Relaxed surfaces of HgPt7Ba16O24 (Amm2)

Miller indices refer to the conventional cell with roughly a = 13.3 Å, b = 16.4 Å, c = 7.8 Å. A slab's termination, or an adsorbate's site, needn't be the most stable one. Unless it was free, the lattice is the bulk crystal's, which may come from another functional.

A (100) slab (16 Ba, 1 Hg, 24 O and 7 Pt atoms), relaxed in r2SCAN with the first 16 atoms held:
48
Lattice="7.7423 0 0 3.8712 8.3228 0 0 0 26.6041" pbc="T T F"
Ba 0.064 0 11.902
Ba 3.928 0 11.93
Ba 3.796 4.157 11.898
Ba 7.667 4.166 11.898
O 1.916 2.084 12.037
O 5.797 2.079 12.034
O 5.787 6.239 12.037
O 9.668 6.243 12.034
O 7.729 0 14.548
O 3.837 4.095 14.545
O 7.708 4.228 14.545
O 3.801 0 14.555
Ba 1.946 2.131 14.688
Ba 5.802 2.136 14.681
Ba 5.817 6.192 14.688
Ba 9.673 6.187 14.681
O 1.925 2.074 7.909
O 5.795 2.075 7.906
O 5.796 6.249 7.909
O 9.666 6.248 7.906
Ba 0.105 0 7.988
Ba 3.975 0 8.001
Ba 3.735 4.161 7.985
Ba 7.606 4.162 7.985
O 5.566 4.16 9.849
O 9.437 4.162 9.849
O 2.161 0 9.891
O 6.045 0 9.88
Pt 1.918 2.081 9.96
Pt 5.793 2.078 9.958
Pt 5.789 6.242 9.96
Pt 9.664 6.245 9.958
Hg 0.001 0 16.627
Pt 3.763 0 16.638
Pt 3.817 4.037 16.634
Pt 7.688 4.286 16.634
O 4.032 1.989 16.716
O 7.719 2.335 16.671
O 3.848 5.988 16.671
O 7.903 6.334 16.716
Ba 1.968 2.12 18.573
Ba 5.817 2.16 18.604
Ba 5.839 6.203 18.573
Ba 9.688 6.163 18.604
O 3.764 0 18.688
O 7.715 0 18.686
O 3.826 4.069 18.699
O 7.698 4.254 18.699

A (010) slab (32 Ba, 2 Hg, 48 O and 14 Pt atoms), relaxed in r2SCAN with the first 36 atoms held:
96
Lattice="7.7423 0 0 0 13.3118 0 0 0 32.4546" pbc="T T F"
O 3.997 0 14.059
O 1.916 4.587 14.15
O 5.797 4.59 14.145
Pt 1.917 6.656 14.145
Pt 5.791 6.656 14.141
O 1.916 8.724 14.15
O 5.797 8.721 14.145
Ba 1.946 1.936 14.197
Ba 5.802 1.943 14.202
Ba 1.946 11.376 14.197
Ba 5.802 11.369 14.202
O 7.728 0 14.388
Pt 3.821 0 16.115
O 3.837 2.08 16.16
Ba 3.796 4.727 16.223
Ba 7.667 4.727 16.232
O 1.75 6.656 16.228
O 5.622 6.656 16.226
Ba 3.796 8.585 16.223
Ba 7.667 8.585 16.232
O 3.837 11.232 16.16
Pt 7.692 0 16.339
O 7.708 2.08 16.294
O 7.708 11.232 16.294
O 3.857 0 18.066
Ba 1.931 1.943 18.253
Ba 5.817 1.936 18.258
O 1.926 4.59 18.309
O 5.787 4.587 18.305
Pt 1.92 6.656 18.314
Pt 5.788 6.656 18.31
O 1.926 8.721 18.309
O 5.787 8.724 18.305
Ba 1.931 11.369 18.253
Ba 5.817 11.376 18.258
O 0.126 0 18.395
Pt 3.921 0.42 7.303
O 3.922 11.967 7.745
O 3.922 2.186 7.911
Ba 4.007 4.856 7.994
Ba 7.523 8.183 7.986
O 5.809 6.536 8.062
O 7.737 13.199 9.487
Pt 1.91 6.65 9.659
O 1.695 8.63 9.741
Ba 1.976 11.437 9.703
Ba 1.927 1.916 9.788
O 2.106 4.677 9.806
Ba 5.706 11.441 9.829
Ba 5.741 1.907 9.926
Pt 5.785 6.612 10.03
O 5.983 8.695 9.986
O 3.775 0.034 10.081
O 5.606 4.558 10.085
O 0.019 2.094 11.936
Ba 0.024 4.786 11.917
Ba 3.843 8.556 11.898
O 3.805 11.24 11.935
Hg 0.051 13.306 11.886
O 3.799 2.054 12.004
Ba 0.027 8.579 12.035
O 0 11.226 11.992
Pt 3.781 13.307 12.03
Ba 3.826 4.734 12.085
O 5.819 6.688 12.127
O 1.948 6.667 12.205
O 5.819 6.667 20.249
O 1.948 6.688 20.328
Ba 7.697 4.734 20.37
Ba 3.899 8.579 20.419
Pt 7.652 13.307 20.424
O 3.89 2.094 20.519
O 7.67 2.054 20.45
Ba 3.895 4.786 20.537
O 3.871 11.226 20.463
O 7.676 11.24 20.519
Ba 7.714 8.556 20.557
Hg 3.922 13.306 20.568
O 7.646 0.034 22.373
O 1.734 4.558 22.37
Pt 1.914 6.612 22.425
Ba 1.87 1.907 22.529
O 2.112 8.695 22.469
O 5.978 4.677 22.648
Ba 1.835 11.441 22.625
Ba 5.798 1.916 22.666
O 5.566 8.63 22.714
Pt 5.781 6.65 22.796
Ba 5.847 11.437 22.752
O 3.866 13.199 22.967
O 1.938 6.536 24.392
O 0.05 2.186 24.544
Ba 0.136 4.856 24.46
Ba 3.652 8.183 24.468
O 0.05 11.967 24.709
Pt 0.05 0.42 25.152

A (021) slab (64 Ba, 4 Hg, 96 O and 28 Pt atoms), relaxed in r2SCAN with the first 88 atoms held:
192
Lattice="13.3118 0 0 0 22.7343 0 0 0 27.099" pbc="T T F"
Ba 4.727 0.355 12.236
Ba 8.585 0.355 12.236
Pt 0 6.021 12.209
O 2.07 6.046 12.236
O 11.242 6.046 12.236
Ba 1.943 8.973 12.247
Ba 11.369 8.973 12.247
Ba 4.727 11.729 12.229
Ba 8.585 11.729 12.229
Pt 0 11.825 12.175
O 2.08 11.803 12.217
O 11.232 11.803 12.217
Pt 0 0.294 12.327
O 2.08 0.338 12.308
O 11.232 0.338 12.308
Ba 1.936 3.223 12.329
O 4.587 3.236 12.275
Pt 6.656 3.241 12.273
O 8.724 3.236 12.275
Ba 11.376 3.223 12.329
Ba 4.695 6.132 12.329
Ba 8.617 6.132 12.329
O 4.59 8.928 12.281
Pt 6.656 8.921 12.28
O 8.721 8.928 12.281
Ba 1.943 14.576 12.322
O 4.59 14.613 12.28
Pt 6.656 14.613 12.272
O 8.721 14.613 12.28
Ba 11.369 14.576 12.322
Hg 0 17.469 12.296
O 2.076 17.452 12.278
Ba 4.722 17.504 12.335
Ba 8.59 17.504 12.335
O 11.235 17.452 12.278
Ba 1.936 20.346 12.261
O 4.587 20.291 12.271
Pt 6.656 20.289 12.276
O 8.724 20.291 12.271
Ba 11.376 20.346 12.261
O 0 10.422 13.53
O 6.656 1.602 13.57
O 6.656 12.97 13.569
O 0 4.72 13.738
O 6.656 18.91 13.846
O 6.656 7.548 13.851
O 0 15.751 13.86
O 0 21.643 13.856
Pt 0 3.094 15.009
Pt 0 20.025 15.044
Ba 1.943 0.242 15.081
O 4.59 0.197 15.116
Pt 6.656 0.19 15.115
O 8.721 0.197 15.116
Ba 11.369 0.242 15.081
Ba 4.727 2.999 15.064
Ba 8.585 2.999 15.064
O 2.08 3.073 15.052
O 11.232 3.073 15.052
O 4.59 5.883 15.114
Pt 6.656 5.882 15.107
O 8.721 5.883 15.114
Hg 0 8.738 15.131
O 2.076 8.721 15.112
O 11.235 8.721 15.112
Ba 1.936 11.616 15.096
O 4.587 11.561 15.106
Pt 6.656 11.558 15.11
O 8.724 11.561 15.106
Ba 11.376 11.616 15.096
O 2.08 14.342 15.143
O 11.232 14.342 15.143
Ba 4.727 14.359 15.07
Ba 8.585 14.359 15.07
O 4.587 17.24 15.11
Pt 6.656 17.245 15.107
O 8.724 17.24 15.11
O 2.07 20.05 15.071
O 11.242 20.05 15.071
Ba 1.943 5.845 15.156
Ba 11.369 5.845 15.156
Ba 4.722 8.774 15.169
Ba 8.59 8.774 15.169
Pt 0 14.298 15.161
Ba 1.936 17.226 15.164
Ba 11.376 17.226 15.164
Ba 4.695 20.136 15.163
Ba 8.617 20.136 15.163
O 0 22.305 8.329
O 6.656 7.834 8.443
O 6.656 19.166 8.412
O 6.656 2.18 8.465
O 0 10.671 8.472
O 6.656 13.561 8.482
O 0 16.477 8.496
Hg 0 3.608 9.337
Ba 4.727 3.403 9.444
Ba 8.584 3.403 9.444
O 2.003 3.625 9.42
O 11.309 3.625 9.42
Ba 2.126 6.374 9.445
Ba 11.186 6.374 9.445
Ba 4.725 9.135 9.379
Ba 8.586 9.135 9.379
Ba 1.963 11.951 9.388
Ba 11.349 11.951 9.388
Ba 1.979 17.709 9.374
Ba 11.333 17.709 9.374
Ba 4.703 20.449 9.374
Ba 8.609 20.449 9.374
Pt 0 20.699 9.426
Ba 1.983 0.567 9.47
Ba 11.329 0.567 9.47
Ba 4.681 14.812 9.465
Ba 8.631 14.812 9.465
O 2.029 20.631 9.532
O 11.282 20.631 9.532
O 4.622 0.603 9.615
Pt 6.656 0.615 9.584
O 8.69 0.603 9.615
Pt 6.656 6.326 9.628
Pt 0 9.098 9.568
O 2.051 9.081 9.619
O 11.261 9.081 9.619
O 4.627 11.959 9.598
Pt 6.656 11.998 9.569
O 8.685 11.959 9.598
Pt 0 14.924 9.616
O 2.025 14.887 9.648
O 11.287 14.887 9.648
O 4.626 17.657 9.646
Pt 6.656 17.676 9.599
O 8.686 17.657 9.646
O 4.613 6.302 9.652
O 8.699 6.302 9.652
O 0 7.293 10.643
O 0 19.111 10.577
O 0 13.198 10.68
O 6.656 21.591 10.732
O 6.656 4.625 10.827
O 6.656 10.26 10.766
O 6.656 16.049 10.887
O 0 1.783 11.014
O 0 1.669 16.427
O 6.656 4.413 16.398
O 6.656 15.76 16.377
O 6.656 10.184 16.501
O 6.656 21.551 16.511
O 0 12.93 16.612
O 0 6.911 16.749
O 0 18.763 16.661
O 4.597 2.545 17.837
O 8.714 2.545 17.837
Ba 2.057 2.807 17.788
Ba 11.254 2.807 17.788
Pt 0 10.775 17.764
O 2.042 10.903 17.767
O 11.269 10.903 17.767
Pt 0 16.962 17.818
O 2.086 16.961 17.782
O 11.226 16.961 17.782
Pt 6.656 2.439 17.945
O 2.073 5.408 17.944
O 11.239 5.408 17.944
Ba 4.762 5.523 17.867
Ba 8.55 5.523 17.867
O 4.654 8.204 17.928
O 8.658 8.204 17.928
Ba 4.681 11.228 17.886
Ba 8.631 11.228 17.886
O 4.689 13.897 17.922
O 8.623 13.897 17.922
Ba 4.75 16.85 17.851
Ba 8.562 16.85 17.851
O 4.642 19.554 17.908
O 8.67 19.554 17.908
Ba 4.756 22.644 17.894
Ba 8.555 22.644 17.894
Pt 0 5.425 18.029
Ba 2.03 8.326 18.02
Ba 11.282 8.326 18.02
Ba 1.904 14.118 17.958
Ba 11.407 14.118 17.958
Pt 6.656 19.46 18.035
Ba 2.109 19.628 17.952
Ba 11.203 19.628 17.952
Hg 0 22.467 18.025
O 2.01 22.461 17.96
O 11.302 22.461 17.96
Pt 6.656 8.118 18.069
Pt 6.656 13.821 18.112
O 0 15.376 18.941

A (031) slab (48 Ba, 3 Hg, 72 O and 21 Pt atoms), relaxed in r2SCAN with the first 66 atoms held:
144
Lattice="13.3118 0 0 0 14.2878 0 0 0 30.0644" pbc="T T F"
O 4.59 1.331 12.217
Pt 6.656 1.324 12.217
O 8.721 1.331 12.217
Ba 1.943 1.369 12.174
Ba 11.369 1.369 12.174
O 0 8.332 12.41
O 6.656 5.549 12.677
Pt 0 12.756 12.723
O 2.07 12.786 12.744
O 11.242 12.786 12.744
Ba 4.695 12.889 12.818
Ba 8.617 12.889 12.818
O 0 3.043 13.144
O 4.587 10.04 13.34
Pt 6.656 10.044 13.337
O 8.724 10.04 13.34
Ba 1.936 10.037 13.396
Ba 11.376 10.037 13.396
O 2.08 7.206 13.947
Ba 4.727 7.208 13.872
Ba 8.585 7.208 13.872
O 11.232 7.206 13.947
O 6.656 0.291 14.029
Pt 0 7.166 13.974
Ba 1.936 4.524 14.442
Ba 11.376 4.524 14.442
O 4.587 4.472 14.462
Pt 6.656 4.471 14.467
O 8.724 4.472 14.462
O 0 11.784 14.479
O 6.656 8.694 14.933
Hg 0 1.711 15.047
O 2.076 1.691 15.032
O 11.235 1.691 15.032
Ba 4.722 1.753 15.077
Ba 8.59 1.753 15.077
Ba 1.943 13.168 15.646
O 4.59 13.197 15.597
Pt 6.656 13.195 15.59
O 8.721 13.197 15.597
Ba 11.369 13.168 15.646
O 0 6.112 15.748
Pt 0 10.443 16.048
O 2.08 10.43 16.094
Ba 4.727 10.36 16.12
Ba 8.585 10.36 16.12
O 11.232 10.43 16.094
O 6.656 3.431 16.28
O 4.59 7.624 16.727
Pt 6.656 7.617 16.727
O 8.721 7.624 16.727
Ba 1.943 7.662 16.684
Ba 11.369 7.662 16.684
O 0 0.337 16.92
Pt 0 4.761 17.233
O 6.656 11.842 17.187
O 2.07 4.791 17.254
O 11.242 4.791 17.254
Ba 4.695 4.894 17.328
Ba 8.617 4.894 17.328
O 0 9.336 17.654
O 4.587 2.045 17.85
Pt 6.656 2.049 17.847
O 8.724 2.045 17.85
Ba 1.936 2.042 17.906
Ba 11.376 2.042 17.906
O 0 2.362 8.137
Pt 6.656 3.874 8.328
O 4.849 3.655 8.688
O 8.463 3.655 8.688
O 6.656 13.763 8.659
Ba 1.948 3.618 8.843
Ba 11.364 3.618 8.843
Ba 4.79 0.95 9.383
Ba 8.522 0.95 9.383
Pt 0 0.987 9.536
O 2.076 1.009 9.57
O 11.236 1.009 9.57
O 0 5.405 9.797
O 6.656 8.314 9.763
Ba 2.131 12.577 9.943
Ba 11.181 12.577 9.943
Pt 6.656 12.534 10.137
O 4.613 12.531 10.161
O 8.699 12.531 10.161
Hg 0 9.825 10.372
O 1.997 9.837 10.449
O 11.314 9.837 10.449
Ba 4.722 9.66 10.515
Ba 8.589 9.66 10.515
O 6.656 2.423 10.63
O 0 13.69 10.92
Ba 1.933 6.861 11.153
Ba 11.379 6.861 11.153
O 4.59 6.992 11.24
Pt 6.656 7.016 11.186
O 8.722 6.992 11.24
Pt 0 4.208 11.484
O 2.083 4.18 11.495
Ba 4.795 4.153 11.502
Ba 8.517 4.153 11.502
O 11.229 4.18 11.495
O 6.656 11.118 11.653
O 6.656 6.547 18.365
Ba 4.783 13.515 18.402
Ba 8.528 13.515 18.402
Pt 0 13.48 18.516
O 2.081 13.506 18.501
O 11.231 13.506 18.501
Ba 1.944 10.797 18.921
Ba 11.368 10.797 18.921
O 4.583 10.675 19.023
Pt 6.656 10.688 19.002
O 8.729 10.675 19.023
O 0 3.862 19.054
O 6.656 0.876 19.41
Ba 4.782 7.892 19.521
Ba 8.529 7.892 19.521
O 2.019 7.718 19.553
O 11.293 7.718 19.553
Hg 0 7.824 19.678
O 4.632 4.934 20.121
O 8.68 4.934 20.121
Ba 2.092 5.03 20.145
Ba 11.22 5.03 20.145
Pt 6.656 4.851 20.264
O 0 12.765 20.393
O 2.085 2.39 20.521
O 11.226 2.39 20.521
Ba 4.758 2.29 20.6
Ba 8.554 2.29 20.6
Pt 0 2.393 20.577
O 6.656 9.519 20.643
O 4.663 13.689 21.246
O 8.648 13.689 21.246
Pt 6.656 13.617 21.435
Ba 1.991 14.05 21.385
Ba 11.321 14.05 21.385
Pt 0 11.154 21.476
O 2.042 11.209 21.525
O 11.27 11.209 21.525
Ba 4.58 11.176 21.642
Ba 8.732 11.176 21.642
O 0 1.157 22.064
